Relaxed crystal structures

MnIr3 (R-3m), relaxed in r2SCAN:
{"group": "R-3m", "cell": {"a": 2.724, "c": 26.083}, "sites": [["Mn", "3a", 0, 0, 0], ["Ir", "3b", 0, 0, 0.5], ["Ir", "6c", 0, 0, 0.2527]]}

MnIr2 (P-3m1), relaxed in r2SCAN:
{"group": "P-3m1", "cell": {"a": 2.727, "c": 6.47}, "sites": [["Mn", "1a", 0, 0, 0], ["Ir", "2d", "1/3", "2/3", 0.3225]]}

Mn2Ir (I4/mmm), relaxed in r2SCAN:
{"group": "I4/mmm", "cell": {"a": 2.781, "c": 10.957}, "sites": [["Mn", "4e", 0, 0, 0.3408], ["Ir", "2a", 0, 0, 0]]}

Mn2Ir (I41/amd), relaxed in r2SCAN:
{"group": "I4_1/amd", "origin": 1, "cell": {"a": 3.768, "c": 23.272}, "sites": [["Mn", "8e", 0, 0, 0.0861], ["Mn", "8e", 0, 0, 0.2487], ["Ir", "8e", 0, 0, 0.4183]]}

TiMn8Ir5 (Cmmm), relaxed in r2SCAN:
{"group": "Cmmm", "cell": {"a": 3.698, "b": 27.537, "c": 3.829}, "sites": [["Ti", "2d", 0, 0, 0.5], ["Ir", "2b", 0.5, 0, 0], ["Mn", "4i", 0, 0.0724, 0], ["Ir", "4j", 0, 0.4257, 0.5], ["Mn", "4i", 0, 0.3546, 0], ["Mn", "4j", 0, 0.1431, 0.5], ["Mn", "4i", 0, 0.2169, 0], ["Ir", "4j", 0, 0.2867, 0.5]]}

MnIr (I41/amd), relaxed in r2SCAN:
{"group": "I4_1/amd", "origin": 1, "cell": {"a": 3.728, "c": 7.919}, "sites": [["Mn", "4a", 0, 0, 0], ["Ir", "4b", 0, 0, 0.5]]}

Mn3FeIr2 (Imma), relaxed in r2SCAN:
{"group": "Imma", "cell": {"a": 3.712, "b": 3.763, "c": 23.023}, "sites": [["Mn", "4e", 0, 0.25, 0.0413], ["Mn", "4e", 0, 0.25, 0.2094], ["Mn", "4e", 0, 0.25, 0.374], ["Fe", "4e", 0, 0.25, 0.8759], ["Ir", "4e", 0, 0.25, 0.7055], ["Ir", "4e", 0, 0.25, 0.5441]]}

Mn5FeIr3 (Cmcm), relaxed in r2SCAN:
{"group": "Cmcm", "cell": {"a": 11.265, "b": 11.479, "c": 3.796}, "sites": [["Mn", "4c", 0, 0.0797, 0.25], ["Mn", "8g", 0.3332, 0.0786, 0.25], ["Fe", "4c", 0, 0.7512, 0.25], ["Mn", "8g", 0.3337, 0.7533, 0.25], ["Ir", "4c", 0, 0.4126, 0.25], ["Ir", "8g", 0.3359, 0.4125, 0.25]]}
